Relaxed structures from a DFT study of TiCl4 adsorbed on bare TiN(111), ending in Ti

They can include metastable forms and reference structures, such as a clean host or a free molecule. Learned potentials proposed many of the starting structures, and made any amorphous part.

A slab (Cl4N36O12Ti49, net moment 2.6 μB), relaxed in r2SCAN+rVV10 with the first 48 atoms held:
101
Lattice="10.3475 0 0 -5.1737 8.9612 0 0 0 29" pbc="T T F"
O 1.725 0 5
O 6.898 0 5
O -0.862 1.494 5
O 4.311 1.494 5
O 1.725 2.987 5
O 6.898 2.987 5
O -0.862 4.481 5
O 4.311 4.481 5
O -3.449 5.974 5
O 1.725 5.974 5
O -0.862 7.468 5
O 4.311 7.468 5
Ti 3.449 0 5.95
Ti 8.623 0 5.95
Ti 0.862 1.494 5.95
Ti 6.036 1.494 5.95
Ti -1.725 2.987 5.95
Ti 3.449 2.987 5.95
Ti 0.862 4.481 5.95
Ti 6.036 4.481 5.95
Ti -1.725 5.974 5.95
Ti 3.449 5.974 5.95
Ti -4.311 7.468 5.95
Ti 0.862 7.468 5.95
N 0 0 7.17
N 5.174 0 7.17
N 2.587 1.494 7.17
N 7.761 1.494 7.17
N 0 2.987 7.17
N 5.174 2.987 7.17
N -2.587 4.481 7.17
N 2.587 4.481 7.17
N 0 5.974 7.17
N 5.174 5.974 7.17
N -2.587 7.468 7.17
N 2.587 7.468 7.17
Ti 1.725 0 8.389
Ti 6.898 0 8.389
Ti -0.862 1.494 8.389
Ti 4.311 1.494 8.389
Ti 1.725 2.987 8.389
Ti 6.898 2.987 8.389
Ti -0.862 4.481 8.389
Ti 4.311 4.481 8.389
Ti -3.449 5.974 8.389
Ti 1.725 5.974 8.389
Ti -0.862 7.468 8.389
Ti 4.311 7.468 8.389
N 3.454 0.001 9.626
N 8.617 0.007 9.63
N 0.859 1.496 9.617
N 6.026 1.498 9.635
N 3.453 2.996 9.631
N 8.619 2.985 9.632
N 0.873 4.484 9.633
N 6.04 4.485 9.63
N -1.718 5.97 9.625
N 3.455 5.98 9.633
N -4.306 7.467 9.627
N 0.866 7.468 9.629
Ti 2.601 1.505 10.848
Ti -2.576 7.452 10.841
Ti 5.157 8.953 10.842
Ti 7.736 1.492 10.878
Ti -0.004 2.992 10.851
Ti 5.168 2.998 10.873
Ti -2.584 4.484 10.873
Ti 2.603 4.489 10.873
Ti 0.01 5.967 10.87
Ti 5.187 5.982 10.881
Ti 2.592 7.466 10.872
Ti -0.002 8.957 10.869
N -3.438 8.951 12.007
N 6.898 0.01 12.096
N 4.321 1.502 12.088
N 9.443 1.496 12.055
N 1.733 3.003 12.065
N 6.89 2.98 12.098
N -0.864 4.474 12.078
N 4.315 4.478 12.123
N -3.431 5.976 12.101
N 1.738 5.976 12.114
N -0.851 7.457 12.09
N 4.322 7.497 12.085
Ti 0.867 1.475 13.119
Ti 3.426 0.019 13.217
Ti 8.634 0.016 13.238
Ti -1.718 3.004 13.226
Ti 0.864 4.482 13.193
Ti 6.058 4.477 13.19
Ti -1.705 5.98 13.203
Ti 3.494 6.003 13.213
Ti -4.285 7.499 13.196
Ti 0.885 7.495 13.188
Ti 6.002 1.49 13.25
Ti 3.391 2.958 13.278
Cl 2.54 4.658 15.036
Cl -0.711 1.541 15.129
Cl -2.593 7.438 15.091
Cl 4.226 1.491 15.216
Ti 1.787 0.811 15.296

A slab (Cl4N36O12Ti49, net moment 4.4 μB), relaxed in r2SCAN+rVV10 with the first 48 atoms held:
101
Lattice="10.3475 0 0 -5.1737 8.9612 0 0 0 29" pbc="T T F"
O 1.725 0 5
O 6.898 0 5
O -0.862 1.494 5
O 4.311 1.494 5
O 1.725 2.987 5
O 6.898 2.987 5
O -0.862 4.481 5
O 4.311 4.481 5
O -3.449 5.974 5
O 1.725 5.974 5
O -0.862 7.468 5
O 4.311 7.468 5
Ti 3.449 0 5.95
Ti 8.623 0 5.95
Ti 0.862 1.494 5.95
Ti 6.036 1.494 5.95
Ti -1.725 2.987 5.95
Ti 3.449 2.987 5.95
Ti 0.862 4.481 5.95
Ti 6.036 4.481 5.95
Ti -1.725 5.974 5.95
Ti 3.449 5.974 5.95
Ti -4.311 7.468 5.95
Ti 0.862 7.468 5.95
N 0 0 7.17
N 5.174 0 7.17
N 2.587 1.494 7.17
N 7.761 1.494 7.17
N 0 2.987 7.17
N 5.174 2.987 7.17
N -2.587 4.481 7.17
N 2.587 4.481 7.17
N 0 5.974 7.17
N 5.174 5.974 7.17
N -2.587 7.468 7.17
N 2.587 7.468 7.17
Ti 1.725 0 8.389
Ti 6.898 0 8.389
Ti -0.862 1.494 8.389
Ti 4.311 1.494 8.389
Ti 1.725 2.987 8.389
Ti 6.898 2.987 8.389
Ti -0.862 4.481 8.389
Ti 4.311 4.481 8.389
Ti -3.449 5.974 8.389
Ti 1.725 5.974 8.389
Ti -0.862 7.468 8.389
Ti 4.311 7.468 8.389
N 3.456 0.003 9.621
N 8.615 0.002 9.628
N 0.859 1.501 9.623
N 6.032 1.503 9.638
N -1.724 2.988 9.638
N 3.452 2.997 9.624
N 0.868 4.478 9.634
N 6.042 4.484 9.635
N -1.714 5.969 9.628
N 3.45 5.981 9.631
N 0.863 7.472 9.633
N 6.034 7.462 9.622
Ti 2.594 1.506 10.838
Ti -2.582 7.453 10.838
Ti 5.161 8.954 10.837
Ti 5.179 0.009 10.874
Ti 7.755 1.491 10.864
Ti -0.004 2.989 10.878
Ti 5.16 3.002 10.875
Ti -2.577 4.484 10.882
Ti 2.601 4.484 10.878
Ti 0.01 5.967 10.862
Ti 5.172 5.971 10.86
Ti 2.582 7.473 10.882
N 1.731 0.01 11.981
N 6.901 0.016 12.103
N 4.312 1.514 12.085
N 9.467 1.491 12.088
N 1.726 2.994 12.077
N 6.915 2.977 12.084
N -0.854 4.485 12.103
N 4.313 4.48 12.124
N -3.421 5.963 12.089
N 1.703 5.982 12.094
N -0.851 7.46 12.068
N 4.297 7.474 12.098
Ti -4.279 7.488 13.123
Ti 3.412 0.016 13.184
Ti 8.629 0.01 13.222
Ti 0.886 1.459 13.187
Ti 6.036 1.516 13.224
Ti 3.399 2.958 13.21
Ti 0.875 4.487 13.206
Ti 6.052 4.494 13.217
Ti -1.686 6.01 13.221
Ti 3.435 5.98 13.201
Ti 0.864 7.5 13.245
Ti -1.707 3.001 13.296
Cl 5.164 6.112 15.011
Cl 6.815 2.964 15.06
Cl -0.97 7.514 15.128
Cl -0.661 1.27 15.183
Ti -3.486 8.896 15.273

A slab (Cl4N36O12Ti49), relaxed in rev-vdW-DF2 with the first 48 atoms held:
101
Lattice="10.362 0 0 -5.181 8.9737 0 0 0 29.0406" pbc="T T F"
O 1.727 0 5.007
O 6.908 0 5.007
O -0.863 1.496 5.007
O 4.317 1.496 5.007
O 1.727 2.991 5.007
O 6.908 2.991 5.007
O -0.863 4.487 5.007
O 4.317 4.487 5.007
O -3.454 5.982 5.007
O 1.727 5.982 5.007
O -0.863 7.479 5.007
O 4.317 7.479 5.007
Ti 3.454 0 5.958
Ti 8.635 0 5.958
Ti 0.863 1.496 5.958
Ti 6.045 1.496 5.958
Ti -1.727 2.991 5.958
Ti 3.454 2.991 5.958
Ti 0.863 4.487 5.958
Ti 6.045 4.487 5.958
Ti -1.727 5.982 5.958
Ti 3.454 5.982 5.958
Ti -4.317 7.479 5.958
Ti 0.863 7.479 5.958
N 0 0 7.18
N 5.181 0 7.18
N 2.591 1.496 7.18
N 7.772 1.496 7.18
N 0 2.991 7.18
N 5.181 2.991 7.18
N -2.591 4.487 7.18
N 2.591 4.487 7.18
N 0 5.982 7.18
N 5.181 5.982 7.18
N -2.591 7.479 7.18
N 2.591 7.479 7.18
Ti 1.727 0 8.401
Ti 6.908 0 8.401
Ti -0.863 1.496 8.401
Ti 4.317 1.496 8.401
Ti 1.727 2.991 8.401
Ti 6.908 2.991 8.401
Ti -0.863 4.487 8.401
Ti 4.317 4.487 8.401
Ti -3.454 5.982 8.401
Ti 1.727 5.982 8.401
Ti -0.863 7.479 8.401
Ti 4.317 7.479 8.401
N 0.872 1.492 9.64
N 6.035 1.5 9.64
N 3.44 2.995 9.644
N 8.63 2.997 9.634
N 0.871 4.499 9.641
N 6.039 4.486 9.646
N -1.718 5.984 9.646
N 3.46 5.987 9.643
N -4.309 7.471 9.642
N 0.867 7.485 9.644
N -1.726 8.971 9.645
N 3.46 8.972 9.64
Ti 0.015 3.001 10.838
Ti 5.179 0.001 10.89
Ti 2.593 1.487 10.886
Ti 7.754 1.483 10.853
Ti 5.154 2.991 10.882
Ti 2.584 4.5 10.896
Ti 7.761 4.498 10.867
Ti 0.011 5.988 10.891
Ti 5.185 5.984 10.896
Ti -2.582 7.466 10.892
Ti 2.601 7.482 10.886
Ti 5.189 8.958 10.864
N -0.848 1.482 12.034
N 6.906 0.009 12.115
N 4.316 1.499 12.123
N 1.725 3.003 12.092
N 6.854 2.994 12.06
N -0.849 4.5 12.105
N 4.312 4.489 12.123
N -3.449 5.974 12.128
N 1.729 5.99 12.135
N -0.846 7.477 12.128
N 4.332 7.484 12.131
N -3.443 8.961 12.121
Ti 8.647 2.963 13.109
Ti 8.656 0.026 13.216
Ti 0.842 1.527 13.228
Ti 6.06 1.518 13.239
Ti 3.44 2.994 13.23
Ti 6.05 4.481 13.232
Ti -1.715 6.008 13.238
Ti 3.459 5.986 13.207
Ti -4.298 7.497 13.236
Ti 0.901 7.5 13.214
Ti -1.704 8.969 13.207
Ti 0.845 4.467 13.301
Cl 10.264 0.105 15.139
Cl 7.079 3.012 15.095
Cl 1.862 2.899 15.176
Ti -0.622 2.633 15.283
Cl -0.563 5.177 15.342

A slab (Cl4N36O12Ti49, net moment 0.3 μB), relaxed in vdW-DF2 with the first 48 atoms held:
101
Lattice="10.6041 0 0 -5.3021 9.1834 0 0 0 29.7192" pbc="T T F"
O 1.768 0 5.124
O 7.069 0 5.124
O -0.883 1.531 5.124
O 4.418 1.531 5.124
O 1.768 3.061 5.124
O 7.069 3.061 5.124
O -0.883 4.592 5.124
O 4.418 4.592 5.124
O -3.535 6.122 5.124
O 1.768 6.122 5.124
O -0.883 7.653 5.124
O 4.418 7.653 5.124
Ti 3.534 0 6.098
Ti 8.837 0 6.098
Ti 0.883 1.531 6.098
Ti 6.186 1.531 6.098
Ti -1.768 3.061 6.098
Ti 3.534 3.061 6.098
Ti 0.883 4.592 6.098
Ti 6.186 4.592 6.098
Ti -1.768 6.122 6.098
Ti 3.534 6.122 6.098
Ti -4.418 7.653 6.098
Ti 0.883 7.653 6.098
N 0 0 7.348
N 5.302 0 7.348
N 2.651 1.531 7.348
N 7.953 1.531 7.348
N 0 3.061 7.348
N 5.302 3.061 7.348
N -2.651 4.592 7.348
N 2.651 4.592 7.348
N 0 6.122 7.348
N 5.302 6.122 7.348
N -2.651 7.653 7.348
N 2.651 7.653 7.348
Ti 1.768 0 8.597
Ti 7.069 0 8.597
Ti -0.883 1.531 8.597
Ti 4.418 1.531 8.597
Ti 1.768 3.061 8.597
Ti 7.069 3.061 8.597
Ti -0.883 4.592 8.597
Ti 4.418 4.592 8.597
Ti -3.535 6.122 8.597
Ti 1.768 6.122 8.597
Ti -0.883 7.653 8.597
Ti 4.418 7.653 8.597
N 3.535 -0.001 9.865
N 0.891 1.527 9.864
N 6.179 1.535 9.862
N 3.523 3.064 9.867
N 8.832 3.066 9.857
N 0.889 4.601 9.865
N 6.181 4.59 9.868
N -1.76 6.123 9.87
N 3.54 6.125 9.864
N -4.413 7.649 9.865
N 0.886 7.656 9.864
N 3.541 9.181 9.863
Ti 2.649 1.522 11.139
Ti 7.937 1.518 11.107
Ti 0.016 3.071 11.089
Ti 5.281 3.06 11.135
Ti 7.94 4.604 11.12
Ti 0.008 6.123 11.145
Ti 5.305 6.126 11.144
Ti -2.644 7.646 11.138
Ti 2.663 7.653 11.128
Ti -5.296 9.171 11.126
Ti -0.003 9.182 11.136
Ti 2.641 4.599 11.15
N -0.869 1.512 12.325
N 7.016 3.065 12.35
N 7.064 0.009 12.384
N 4.417 1.534 12.396
N 1.77 3.071 12.384
N -0.873 4.606 12.391
N 4.414 4.593 12.397
N 1.769 6.13 12.414
N 7.074 6.109 12.399
N -0.866 7.649 12.409
N 4.434 7.66 12.422
N -3.527 9.172 12.415
Ti -1.749 3.027 13.414
Ti 8.835 0.012 13.526
Ti 0.857 1.576 13.541
Ti 3.535 3.065 13.547
Ti 6.179 4.591 13.545
Ti 3.54 6.126 13.505
Ti -1.769 6.163 13.549
Ti -4.377 7.647 13.544
Ti 0.935 7.687 13.514
Ti -1.737 9.176 13.505
Ti 6.19 1.546 13.552
Ti 0.864 4.571 13.606
Cl 10.495 0.076 15.499
Cl 7.233 3.085 15.485
Cl 1.962 2.974 15.582
Ti -0.617 2.787 15.663
Cl -0.524 5.408 15.711

A slab (Cl4N36O12Ti49, net moment 1.4 μB), relaxed in rev-vdW-DF2 with the first 48 atoms held:
101
Lattice="10.362 0 0 -5.181 8.9737 0 0 0 29.0406" pbc="T T F"
O 1.727 0 5.007
O 6.908 0 5.007
O -0.863 1.496 5.007
O 4.317 1.496 5.007
O 1.727 2.991 5.007
O 6.908 2.991 5.007
O -0.863 4.487 5.007
O 4.317 4.487 5.007
O -3.454 5.982 5.007
O 1.727 5.982 5.007
O -0.863 7.479 5.007
O 4.317 7.479 5.007
Ti 3.454 0 5.958
Ti 8.635 0 5.958
Ti 0.863 1.496 5.958
Ti 6.045 1.496 5.958
Ti -1.727 2.991 5.958
Ti 3.454 2.991 5.958
Ti 0.863 4.487 5.958
Ti 6.045 4.487 5.958
Ti -1.727 5.982 5.958
Ti 3.454 5.982 5.958
Ti -4.317 7.479 5.958
Ti 0.863 7.479 5.958
N 0 0 7.18
N 5.181 0 7.18
N 2.591 1.496 7.18
N 7.772 1.496 7.18
N 0 2.991 7.18
N 5.181 2.991 7.18
N -2.591 4.487 7.18
N 2.591 4.487 7.18
N 0 5.982 7.18
N 5.181 5.982 7.18
N -2.591 7.479 7.18
N 2.591 7.479 7.18
Ti 1.727 0 8.401
Ti 6.908 0 8.401
Ti -0.863 1.496 8.401
Ti 4.317 1.496 8.401
Ti 1.727 2.991 8.401
Ti 6.908 2.991 8.401
Ti -0.863 4.487 8.401
Ti 4.317 4.487 8.401
Ti -3.454 5.982 8.401
Ti 1.727 5.982 8.401
Ti -0.863 7.479 8.401
Ti 4.317 7.479 8.401
N 8.629 0.001 9.646
N 0.853 1.5 9.636
N 6.037 1.504 9.646
N 3.453 2.998 9.632
N 8.626 2.995 9.65
N 0.87 4.48 9.641
N 6.053 4.497 9.649
N -1.717 5.979 9.647
N 3.462 5.995 9.643
N -4.313 7.481 9.645
N 0.87 7.477 9.646
N -1.717 8.968 9.636
Ti 2.585 1.485 10.83
Ti 5.2 0.001 10.883
Ti 7.75 1.49 10.876
Ti -0.022 3.001 10.882
Ti 5.173 3.01 10.872
Ti -2.581 4.497 10.904
Ti 2.604 4.505 10.874
Ti 0.018 5.963 10.871
Ti 5.189 5.993 10.881
Ti -2.584 7.467 10.872
Ti 2.594 7.478 10.899
Ti 5.172 8.968 10.869
N 1.74 0.009 12.072
N 6.898 0.027 12.135
N 4.313 1.497 12.068
N 9.472 1.497 12.086
N 1.714 2.984 12.051
N 6.912 2.982 12.107
N -0.848 4.482 12.136
N 4.329 4.504 12.124
N -3.434 5.992 12.134
N 1.71 5.977 12.132
N -0.845 7.471 12.078
N 4.33 7.484 12.141
Ti 3.441 0.049 13.243
Ti 8.625 0.02 13.213
Ti 0.897 1.491 13.225
Ti 3.401 2.958 13.162
Ti 0.903 4.447 13.217
Ti 6.042 4.507 13.236
Ti -1.669 6.003 13.218
Ti 3.455 5.976 13.222
Ti -4.283 7.493 13.199
Ti 0.866 7.502 13.226
Ti 6.004 1.536 13.252
Ti -1.719 2.99 13.298
Cl 5.166 6.143 15.039
Cl 9.583 1.344 15.067
Cl 6.826 3.021 15.07
Cl -0.841 7.427 15.055
Ti 2.59 1.723 15.26

A slab (Cl4N36O12Ti49, net moment 1.3 μB), relaxed in vdW-DF2 with the first 48 atoms held:
101
Lattice="10.6041 0 0 -5.3021 9.1834 0 0 0 29.7192" pbc="T T F"
O 1.768 0 5.124
O 7.069 0 5.124
O -0.883 1.531 5.124
O 4.418 1.531 5.124
O 1.768 3.061 5.124
O 7.069 3.061 5.124
O -0.883 4.592 5.124
O 4.418 4.592 5.124
O -3.535 6.122 5.124
O 1.768 6.122 5.124
O -0.883 7.653 5.124
O 4.418 7.653 5.124
Ti 3.534 0 6.098
Ti 8.837 0 6.098
Ti 0.883 1.531 6.098
Ti 6.186 1.531 6.098
Ti -1.768 3.061 6.098
Ti 3.534 3.061 6.098
Ti 0.883 4.592 6.098
Ti 6.186 4.592 6.098
Ti -1.768 6.122 6.098
Ti 3.534 6.122 6.098
Ti -4.418 7.653 6.098
Ti 0.883 7.653 6.098
N 0 0 7.348
N 5.302 0 7.348
N 2.651 1.531 7.348
N 7.953 1.531 7.348
N 0 3.061 7.348
N 5.302 3.061 7.348
N -2.651 4.592 7.348
N 2.651 4.592 7.348
N 0 6.122 7.348
N 5.302 6.122 7.348
N -2.651 7.653 7.348
N 2.651 7.653 7.348
Ti 1.768 0 8.597
Ti 7.069 0 8.597
Ti -0.883 1.531 8.597
Ti 4.418 1.531 8.597
Ti 1.768 3.061 8.597
Ti 7.069 3.061 8.597
Ti -0.883 4.592 8.597
Ti 4.418 4.592 8.597
Ti -3.535 6.122 8.597
Ti 1.768 6.122 8.597
Ti -0.883 7.653 8.597
Ti 4.418 7.653 8.597
N 8.831 0.004 9.869
N 0.873 1.533 9.858
N 6.178 1.537 9.87
N 3.533 3.065 9.853
N 8.828 3.065 9.873
N 0.889 4.584 9.862
N 6.193 4.601 9.873
N -1.757 6.118 9.87
N 3.543 6.133 9.864
N -4.415 7.656 9.871
N 0.89 7.652 9.867
N -1.759 9.177 9.857
Ti 2.639 1.51 11.08
Ti 7.927 1.534 11.135
Ti -0.025 3.066 11.136
Ti 5.291 3.081 11.121
Ti 2.668 4.609 11.12
Ti 0.026 6.104 11.121
Ti 5.307 6.133 11.137
Ti -2.64 7.638 11.126
Ti 2.658 7.651 11.144
Ti 0.016 9.182 11.139
Ti 5.288 9.18 11.122
Ti -2.645 4.604 11.158
N 4.413 1.53 12.342
N 1.753 3.051 12.326
N 1.781 0.009 12.353
N 7.057 0.027 12.409
N 9.694 1.532 12.368
N 7.075 3.05 12.388
N -0.869 4.587 12.406
N 4.432 4.61 12.421
N -3.515 6.13 12.426
N 1.746 6.116 12.406
N -0.864 7.643 12.358
N 4.43 7.659 12.432
Ti 8.812 0.014 13.516
Ti 3.474 3.02 13.463
Ti 0.924 4.543 13.518
Ti 6.195 4.594 13.538
Ti -1.698 6.136 13.524
Ti 3.507 6.12 13.525
Ti -4.373 7.676 13.495
Ti 0.895 7.682 13.538
Ti 3.521 0.064 13.57
Ti 0.931 1.53 13.557
Ti 6.138 1.567 13.565
Ti -1.745 3.063 13.623
Cl 9.791 1.321 15.438
Cl 6.977 3.076 15.443
Cl 5.283 6.291 15.38
Cl -0.843 7.564 15.426
Ti 2.688 1.772 15.608
